Relaxed structures: R-3m NaYS2(0001) on Fd-3m La2Zr2O7(110)

12 cells of NaYS2(0001) on 2 of La2Zr2O7(110), with [11-20] along [1-10]; the film is strained by +4.9% and −3.7% in the plane and −0.1% along its normal. The learned potential PET-MAD placed the film on the substrate, for up to three pairs of terminations. DFT then relaxed up to 6 Å on each side of the interface, with the rest of the substrate held and the rest of the film rigid, and the same atoms of each slab alone.

The interface (40 La, 36 Na, 140 O, 72 S, 36 Y and 40 Zr atoms), relaxed in r2SCAN+rVV10:
364
Lattice="7.6252 0 0 0 21.5675 0 0 0 53.76" pbc="T T F"
O 1.7 8.136 7.209
O 5.925 8.134 7.215
O 1.7 18.92 7.209
O 5.925 18.917 7.215
La 3.809 9.623 7.437
La 3.809 20.406 7.437
Zr 0 9.255 7.535
Zr 0 20.039 7.535
O 1.493 0.008 7.762
O 6.132 0.007 7.761
O 1.493 10.792 7.762
O 6.132 10.79 7.761
O 3.814 0.68 9.082
O 3.814 11.464 9.082
La 1.927 6.743 9.215
La 5.697 6.744 9.209
O 3.81 8.34 9.248
La 1.927 17.527 9.215
La 5.697 17.527 9.209
O 3.81 19.124 9.248
O 0 2.134 9.303
O 3.813 5.228 9.292
O 0 12.918 9.303
O 3.813 16.011 9.292
Zr 1.81 1.202 9.378
Zr 5.815 1.199 9.377
O 0 5.549 9.361
O 0.003 8.571 9.368
Zr 1.81 11.985 9.378
Zr 5.815 11.983 9.377
O 0 16.332 9.361
O 0.003 19.354 9.368
O 2.254 2.711 10.754
O 5.368 2.712 10.75
O 2.254 13.494 10.754
O 5.368 13.496 10.75
O 1.597 10.747 10.9
O 6.027 10.748 10.902
O 1.597 21.531 10.9
O 6.027 21.532 10.902
Zr 3.811 4.118 11.061
La 7.624 4.053 11.055
La 7.624 14.837 11.055
Zr 3.811 14.902 11.061
La 3.812 9.314 11.29
Zr 0 9.361 11.281
Zr 0 20.145 11.281
La 3.812 20.098 11.29
O 1.597 8.108 11.542
O 6.028 8.105 11.538
O 1.597 18.892 11.542
O 6.028 18.889 11.538
O 2.242 5.39 11.564
O 5.381 5.387 11.57
O 2.242 16.173 11.564
O 5.381 16.171 11.57
O 3.813 0 13.1
La 1.906 1.348 13.1
La 5.719 1.348 13.1
O 0 2.696 13.1
O 3.813 3.158 13.1
O 0 5.854 13.1
Zr 1.906 6.74 13.1
Zr 5.719 6.74 13.1
O 3.813 7.626 13.1
O 0 10.322 13.1
O 3.813 10.784 13.1
La 1.906 12.132 13.1
La 5.719 12.132 13.1
O 0 13.48 13.1
O 3.813 13.942 13.1
O 0 16.638 13.1
Zr 1.906 17.524 13.1
Zr 5.719 17.524 13.1
O 3.813 18.409 13.1
O 0 21.105 13.1
O 2.233 5.392 14.679
O 5.392 5.392 14.679
O 1.579 8.088 14.679
O 6.046 8.088 14.679
O 2.233 16.176 14.679
O 5.392 16.176 14.679
O 1.579 18.872 14.679
O 6.046 18.872 14.679
La 0 4.044 15.006
Zr 3.813 4.044 15.006
Zr 0 9.436 15.006
La 3.813 9.436 15.006
La 0 14.828 15.006
Zr 3.813 14.828 15.006
Zr 0 20.22 15.006
La 3.813 20.22 15.006
O 1.579 0 15.333
O 6.046 0 15.333
O 2.233 2.696 15.333
O 5.392 2.696 15.333
O 1.579 10.784 15.333
O 6.046 10.784 15.333
O 2.233 13.48 15.333
O 5.392 13.48 15.333
O 3.813 0.462 16.913
Zr 1.906 1.348 16.913
Zr 5.719 1.348 16.913
O 0 2.234 16.913
O 3.813 4.93 16.913
O 0 5.392 16.913
La 1.906 6.74 16.913
La 5.719 6.74 16.913
O 3.813 8.088 16.913
O 0 8.55 16.913
O 3.813 11.246 16.913
Zr 1.906 12.132 16.913
Zr 5.719 12.132 16.913
O 0 13.018 16.913
O 3.813 15.713 16.913
O 0 16.176 16.913
La 1.906 17.524 16.913
La 5.719 17.524 16.913
O 3.813 18.872 16.913
O 0 19.334 16.913
O 1.579 0 18.492
O 6.046 0 18.492
O 2.233 2.696 18.492
O 5.392 2.696 18.492
O 1.579 10.784 18.492
O 6.046 10.784 18.492
O 2.233 13.48 18.492
O 5.392 13.48 18.492
La 0 4.044 18.819
Zr 3.813 4.044 18.819
Zr 0 9.436 18.819
La 3.813 9.436 18.819
La 0 14.828 18.819
Zr 3.813 14.828 18.819
Zr 0 20.22 18.819
La 3.813 20.22 18.819
O 2.233 5.392 19.146
O 5.392 5.392 19.146
O 1.579 8.088 19.146
O 6.046 8.088 19.146
O 2.233 16.176 19.146
O 5.392 16.176 19.146
O 1.579 18.872 19.146
O 6.046 18.872 19.146
O 3.813 0 20.725
La 1.906 1.348 20.725
La 5.719 1.348 20.725
O 0 2.696 20.725
O 3.813 3.158 20.725
O 0 5.854 20.725
Zr 1.906 6.74 20.725
Zr 5.719 6.74 20.725
O 3.813 7.626 20.725
O 0 10.322 20.725
O 3.813 10.784 20.725
La 1.906 12.132 20.725
La 5.719 12.132 20.725
O 0 13.48 20.725
O 3.813 13.942 20.725
O 0 16.638 20.725
Zr 1.906 17.524 20.725
Zr 5.719 17.524 20.725
O 3.813 18.409 20.725
O 0 21.105 20.725
O 2.26 5.391 22.286
O 5.319 5.428 22.303
O 1.565 8.083 22.28
O 6.066 8.113 22.257
O 2.245 16.172 22.264
O 5.364 16.183 22.255
O 1.559 18.909 22.252
O 6.017 18.919 22.264
La 3.828 9.259 22.528
La 3.777 20.086 22.518
Zr 0.015 9.382 22.607
Zr 7.607 20.198 22.599
La 7.62 4.072 22.736
Zr 3.795 4.071 22.786
La 0.018 14.839 22.774
Zr 3.823 14.885 22.779
O 1.724 10.727 22.946
O 5.967 0.012 22.953
O 2.18 2.702 23.035
O 5.471 2.748 22.994
O 5.982 10.738 22.99
O 2.249 13.481 22.99
O 1.627 21.564 22.972
O 5.49 13.522 23.062
O 7.605 19.377 24.438
Zr 1.814 1.223 24.534
Zr 5.817 1.304 24.461
La 1.859 6.699 24.529
O 3.74 8.222 24.54
O 7.579 8.569 24.472
Zr 1.971 12.009 24.453
Zr 5.899 12.033 24.484
O 3.777 15.999 24.516
O 7.539 16.298 24.531
La 1.842 17.573 24.473
La 5.63 17.596 24.453
O 7.556 5.405 24.589
La 5.669 6.741 24.607
O 3.714 19.191 24.592
O 3.767 5.001 24.66
O 0.14 12.927 24.677
O 0.013 2.215 24.78
O 3.833 1.171 25.013
O 3.939 12.009 25.105
O 1.595 10.67 25.943
O 1.58 21.344 25.931
O 6.173 21.517 25.916
O 6.389 10.949 26.161
Zr 7.528 9.181 26.414
Zr 0.026 19.982 26.396
O 1.616 7.945 26.458
O 5.85 8.115 26.488
O 5.846 18.826 26.453
La 4.087 20.59 26.456
O 1.309 18.451 26.589
La 3.47 9.23 26.669
Na 7.205 3.56 27.114
Na 3.411 3.906 27.123
Na 0.602 12.268 27.254
Na 4.88 12.312 27.427
Na 7.075 17.094 27.431
Na 3.017 17.571 27.75
S 5.038 2.299 28.822
S 1.288 2.341 28.878
S 6.91 5.829 28.964
S 3.112 5.944 28.984
S 1.073 9.564 29.015
S 6.969 20.212 29.05
S 3.105 20.147 29.121
S 4.896 9.599 29.188
S 2.965 13.002 29.169
S 5.005 16.585 29.207
S 6.762 13.085 29.27
S 1.163 16.567 29.329
Y 6.96 1.093 30.392
Y 3.136 1.095 30.455
Y 5.014 4.647 30.459
Y 1.199 4.652 30.454
Y 6.834 8.145 30.459
Y 3.019 8.185 30.573
Y 5.035 18.996 30.626
Y 1.083 11.805 30.7
Y 3.075 15.335 30.669
Y 6.867 15.381 30.741
Y 1.19 19.002 30.674
Y 4.894 11.809 30.778
S 3.109 3.388 31.988
S 6.917 3.38 31.97
S 1.114 6.981 32.034
S 4.955 6.973 32.031
S 1.216 21.443 31.994
S 5.053 21.433 31.969
S 6.832 10.504 32.133
S 3.113 17.794 32.144
S 2.98 10.527 32.164
S 1.157 14.147 32.209
S 4.947 14.17 32.242
S 6.898 17.812 32.184
Na 1.155 2.185 33.874
Na 4.967 2.185 33.874
Na 3.061 5.779 33.874
Na 6.873 5.779 33.874
Na 1.155 9.374 33.874
Na 4.967 9.374 33.874
Na 3.061 12.968 33.874
Na 6.873 12.968 33.874
Na 1.155 16.563 33.874
Na 4.967 16.563 33.874
Na 3.061 20.157 33.874
Na 6.873 20.157 33.874
S 3.062 1.013 35.638
S 6.874 1.013 35.638
S 1.155 4.607 35.638
S 4.968 4.607 35.638
S 3.062 8.202 35.638
S 6.874 8.202 35.638
S 1.155 11.796 35.638
S 4.968 11.796 35.638
S 3.062 15.391 35.638
S 6.874 15.391 35.638
S 1.155 18.986 35.638
S 4.968 18.986 35.638
Y 3.062 3.383 37.148
Y 6.875 3.383 37.148
Y 1.156 6.977 37.148
Y 4.968 6.977 37.148
Y 3.062 10.572 37.148
Y 6.875 10.572 37.148
Y 1.156 14.166 37.148
Y 4.968 14.166 37.148
Y 3.062 17.761 37.148
Y 6.875 17.761 37.148
Y 1.156 21.356 37.148
Y 4.968 21.356 37.148
S 1.155 2.155 38.656
S 4.968 2.155 38.656
S 3.062 5.75 38.656
S 6.875 5.75 38.656
S 1.155 9.345 38.656
S 4.968 9.345 38.656
S 3.062 12.939 38.656
S 6.875 12.939 38.656
S 1.155 16.534 38.656
S 4.968 16.534 38.656
S 3.062 20.128 38.656
S 6.875 20.128 38.656
Na 3.061 0.986 40.42
Na 6.873 0.986 40.42
Na 1.155 4.581 40.42
Na 4.967 4.581 40.42
Na 3.061 8.176 40.42
Na 6.873 8.176 40.42
Na 1.155 11.77 40.42
Na 4.967 11.77 40.42
Na 3.061 15.365 40.42
Na 6.873 15.365 40.42
Na 1.155 18.959 40.42
Na 4.967 18.959 40.42
S 3.062 3.418 42.196
S 6.874 3.418 42.196
S 1.156 6.941 42.201
S 4.968 6.941 42.201
S 3.062 10.607 42.196
S 6.874 10.607 42.196
S 1.156 14.131 42.201
S 4.968 14.131 42.201
S 3.062 17.797 42.196
S 6.874 17.797 42.196
S 1.156 21.32 42.201
S 4.968 21.32 42.201
Y 1.156 2.115 43.634
Y 4.969 2.115 43.634
Y 1.156 9.305 43.634
Y 4.969 9.305 43.634
Y 1.156 16.494 43.634
Y 4.969 16.494 43.634
Y 3.062 5.772 43.763
Y 6.875 5.772 43.763
Y 3.062 12.961 43.763
Y 6.875 12.961 43.763
Y 3.062 20.15 43.763
Y 6.875 20.15 43.763
S 3.063 0.946 45.169
S 6.876 0.946 45.169
S 1.155 4.475 45.24
S 4.968 4.475 45.24
S 3.063 8.136 45.169
S 6.876 8.136 45.169
S 1.155 11.664 45.24
S 4.968 11.664 45.24
S 3.063 15.325 45.169
S 6.876 15.325 45.169
S 1.155 18.853 45.24
S 4.968 18.853 45.24
Na 3.062 3.205 46.568
Na 6.875 3.205 46.568
Na 3.062 10.394 46.568
Na 6.875 10.394 46.568
Na 3.062 17.583 46.568
Na 6.875 17.583 46.568

The strained slab of R-3m NaYS2(0001) alone (36 Na, 72 S and 36 Y atoms), relaxed in r2SCAN+rVV10:
144
Lattice="7.6252 0 0 0 21.5675 0 0 0 32" pbc="T T F"
Na 3.058 3.563 6.58
Na 6.87 3.563 6.58
Na 3.057 10.752 6.58
Na 6.87 10.752 6.58
Na 3.057 17.942 6.58
Na 6.87 17.942 6.58
S 1.151 2.29 7.908
S 4.964 2.29 7.908
S 1.151 9.479 7.908
S 4.963 9.479 7.908
S 1.151 16.668 7.908
S 4.964 16.668 7.908
S 3.058 5.827 7.973
S 6.87 5.826 7.973
S 3.057 13.016 7.973
S 6.87 13.016 7.973
S 3.057 20.205 7.973
S 6.87 20.205 7.973
Y 3.058 0.99 9.386
Y 6.87 0.99 9.386
Y 3.058 8.179 9.387
Y 6.87 8.179 9.386
Y 3.057 15.368 9.386
Y 6.87 15.368 9.386
Y 4.964 4.65 9.507
Y 1.151 4.65 9.506
Y 1.15 11.839 9.506
Y 4.963 11.839 9.507
Y 1.151 19.029 9.507
Y 4.963 19.028 9.507
S 1.151 7.016 10.947
S 4.964 7.016 10.947
S 1.151 14.205 10.947
S 4.964 14.205 10.947
S 1.151 21.394 10.947
S 4.964 21.394 10.947
S 3.058 3.354 10.957
S 6.87 3.354 10.957
S 3.057 10.543 10.958
S 6.87 10.543 10.958
S 3.057 17.732 10.958
S 6.87 17.732 10.958
Na 1.151 2.185 12.726
Na 4.964 2.185 12.726
Na 3.058 5.78 12.726
Na 6.87 5.78 12.726
Na 1.151 9.375 12.726
Na 4.964 9.375 12.726
Na 3.058 12.969 12.726
Na 6.87 12.969 12.726
Na 1.151 16.564 12.726
Na 4.964 16.564 12.726
Na 3.058 20.158 12.726
Na 6.87 20.158 12.726
S 3.058 1.014 14.49
S 6.871 1.014 14.49
S 1.152 4.608 14.49
S 4.965 4.608 14.49
S 3.058 8.203 14.49
S 6.871 8.203 14.49
S 1.152 11.797 14.49
S 4.965 11.797 14.49
S 3.058 15.392 14.49
S 6.871 15.392 14.49
S 1.152 18.986 14.49
S 4.965 18.986 14.49
Y 3.059 3.384 16
Y 6.872 3.384 16
Y 1.152 6.978 16
Y 4.965 6.978 16
Y 3.059 10.573 16
Y 6.872 10.573 16
Y 1.152 14.167 16
Y 4.965 14.167 16
Y 3.059 17.762 16
Y 6.872 17.762 16
Y 1.152 21.356 16
Y 4.965 21.356 16
S 1.152 2.156 17.509
S 4.965 2.156 17.509
S 3.058 5.751 17.509
S 6.871 5.751 17.509
S 1.152 9.345 17.509
S 4.965 9.345 17.509
S 3.058 12.94 17.509
S 6.871 12.94 17.509
S 1.152 16.535 17.509
S 4.965 16.535 17.509
S 3.058 20.129 17.509
S 6.871 20.129 17.509
Na 3.058 0.987 19.272
Na 6.87 0.987 19.272
Na 1.151 4.582 19.272
Na 4.964 4.582 19.272
Na 3.058 8.176 19.272
Na 6.87 8.176 19.272
Na 1.151 11.771 19.272
Na 4.964 11.771 19.272
Na 3.058 15.366 19.272
Na 6.87 15.366 19.272
Na 1.151 18.96 19.272
Na 4.964 18.96 19.272
S 3.058 3.419 21.048
S 6.871 3.419 21.048
S 3.058 10.608 21.048
S 6.871 10.608 21.048
S 3.058 17.797 21.048
S 6.871 17.797 21.048
S 1.152 6.942 21.054
S 4.965 6.942 21.054
S 1.152 14.131 21.054
S 4.965 14.131 21.054
S 1.152 21.32 21.054
S 4.965 21.32 21.054
Y 1.153 2.116 22.487
Y 4.966 2.116 22.487
Y 1.153 9.305 22.487
Y 4.966 9.305 22.487
Y 1.153 16.495 22.487
Y 4.966 16.495 22.487
Y 3.059 5.773 22.616
Y 6.872 5.773 22.616
Y 3.059 12.962 22.616
Y 6.872 12.962 22.616
Y 3.059 20.151 22.616
Y 6.872 20.151 22.616
S 3.06 0.947 24.021
S 6.872 0.947 24.021
S 3.06 8.136 24.021
S 6.872 8.136 24.021
S 3.06 15.325 24.021
S 6.872 15.325 24.021
S 1.152 4.476 24.093
S 4.965 4.476 24.093
S 1.152 11.665 24.093
S 4.965 11.665 24.093
S 1.152 18.854 24.093
S 4.965 18.854 24.093
Na 3.059 3.205 25.42
Na 6.871 3.205 25.42
Na 3.059 10.395 25.42
Na 6.871 10.395 25.42
Na 3.059 17.584 25.42
Na 6.871 17.584 25.42
